Relaxed structures: Fm-3m Al(100) on P-3m1 La2O2Se(01-11)

8 cells of Al(100) on 2 of La2O2Se(01-11), with [001] along [2-1-10]; the film is strained by +2.4% and +0.2% in the plane and −1.3% along its normal. The learned potential PET-MAD placed the film on the substrate, for up to three pairs of terminations. DFT then relaxed up to 6 Å on each side of the interface, with the rest of the substrate held and the rest of the film rigid, and the same atoms of each slab alone.

The interface (Al48La24O24Se12), relaxed in r2SCAN+rVV10:
108
Lattice="4.074 0 0 0 15.9508 0 0 0 43.2" pbc="T T F"
O 4.071 3.3 6.925
O 2.034 11.276 6.925
La 2.031 2.239 7.449
Se 2.035 7.755 7.41
La 4.068 10.214 7.449
Se 4.072 15.73 7.41
La 4.072 5.404 7.835
La 2.035 13.379 7.835
O 2.037 4.385 8.603
O 4.074 12.36 8.603
O 2.035 1.717 9.793
O 4.072 9.692 9.793
La 4.07 0.635 10.546
La 2.033 8.611 10.546
Se 4.072 6.25 10.74
Se 2.035 14.226 10.74
La 2.036 3.863 10.907
La 4.073 11.839 10.907
O 0 2.789 11.631
O 2.037 10.765 11.631
O 0 0.161 12.957
O 2.037 8.137 12.957
La 0 7.051 13.733
La 2.037 15.027 13.733
Se 2.037 4.683 13.876
Se 0 12.658 13.876
La 0 2.314 14.019
La 2.037 10.289 14.019
O 2.037 1.228 14.795
O 0 9.204 14.795
O 0 6.576 16.121
O 2.037 14.551 16.121
La 2.037 5.49 16.897
La 0 13.466 16.897
Se 0 3.122 17.04
Se 2.037 11.097 17.04
La 2.037 0.753 17.183
La 0 8.728 17.183
O 2.037 7.643 17.959
O 0 15.618 17.959
O 2.039 4.972 19.262
O 0.002 12.994 19.278
La 2.039 11.888 20.044
La 0.002 3.901 20.07
Se 0.002 9.541 20.185
Se 2.039 1.555 20.318
La 2.039 7.159 20.3
La 0.002 15.136 20.361
O 0.002 6.068 21.05
O 2.039 14.047 21.13
O 2.041 11.391 22.402
O 0.004 3.491 22.534
Se 2.041 7.992 23.21
La 0.004 10.231 23.201
La 2.041 2.494 23.404
La 0.004 5.744 23.425
Se 0.004 15.929 23.428
La 2.042 13.487 23.481
O 0.005 12.401 24.286
O 2.042 4.877 24.356
Al 0.007 15.713 26.014
Al 2.044 5.433 26.114
Al 0.008 11.972 26.075
Al 0.007 7.657 26.326
Al 2.045 9.824 26.282
Al 0.007 3.374 26.443
Al 2.045 1.52 26.595
Al 2.044 13.914 26.676
Al 0.008 5.643 28.245
Al 2.046 7.651 28.235
Al 0.009 9.699 28.273
Al 2.046 11.651 28.326
Al 2.045 3.685 28.39
Al 0.009 1.641 28.532
Al 0.009 13.659 28.473
Al 2.046 15.67 28.622
Al 2.046 5.714 30.339
Al 0.009 3.709 30.413
Al 0.009 7.69 30.358
Al 2.047 9.617 30.372
Al 0.009 11.609 30.373
Al 2.046 1.755 30.491
Al 2.047 13.587 30.471
Al 0.009 15.611 30.487
Al 0.01 1.682 32.416
Al 2.047 3.676 32.416
Al 0.01 5.67 32.416
Al 2.047 7.664 32.416
Al 0.01 9.658 32.416
Al 2.047 11.652 32.416
Al 0.01 13.645 32.416
Al 2.047 15.639 32.416
Al 2.047 1.681 34.407
Al 0.01 3.675 34.407
Al 2.047 5.669 34.407
Al 0.01 7.663 34.407
Al 2.047 9.657 34.407
Al 0.01 11.651 34.407
Al 2.047 13.645 34.407
Al 0.01 15.638 34.407
Al 0.011 1.68 36.417
Al 2.048 3.674 36.417
Al 0.011 5.668 36.417
Al 2.048 7.662 36.417
Al 0.011 9.655 36.417
Al 2.048 11.649 36.417
Al 0.011 13.643 36.417
Al 2.048 15.637 36.417

The strained slab of Fm-3m Al(100) alone (Al48), relaxed in r2SCAN+rVV10:
48
Lattice="4.074 0 0 0 15.9508 0 0 0 23.04" pbc="T T F"
Al 2.056 1.674 6.476
Al 0.019 3.668 6.476
Al 2.056 5.662 6.476
Al 0.019 7.656 6.476
Al 2.056 9.65 6.476
Al 0.019 11.644 6.476
Al 2.056 13.637 6.476
Al 0.019 15.631 6.476
Al 0.018 1.675 8.505
Al 2.055 3.669 8.505
Al 0.018 5.662 8.505
Al 2.055 7.656 8.505
Al 0.018 9.65 8.505
Al 2.055 11.644 8.505
Al 0.018 13.638 8.505
Al 2.055 15.632 8.505
Al 2.055 1.675 10.519
Al 0.018 3.669 10.519
Al 2.055 5.663 10.519
Al 0.018 7.657 10.519
Al 2.055 9.651 10.519
Al 0.018 11.645 10.519
Al 2.055 13.638 10.519
Al 0.018 15.632 10.519
Al 0.017 1.676 12.519
Al 2.054 3.669 12.519
Al 0.017 5.663 12.519
Al 2.054 7.657 12.519
Al 0.017 9.651 12.519
Al 2.054 11.645 12.519
Al 0.017 13.639 12.519
Al 2.054 15.633 12.519
Al 2.055 1.675 14.511
Al 0.018 3.669 14.511
Al 2.055 5.662 14.511
Al 0.018 7.656 14.511
Al 2.055 9.65 14.511
Al 0.018 11.644 14.511
Al 2.055 13.638 14.511
Al 0.018 15.632 14.511
Al 0.019 1.673 16.52
Al 2.056 3.667 16.52
Al 0.019 5.661 16.52
Al 2.056 7.655 16.52
Al 0.019 9.649 16.52
Al 2.056 11.643 16.52
Al 0.019 13.636 16.52
Al 2.056 15.63 16.52
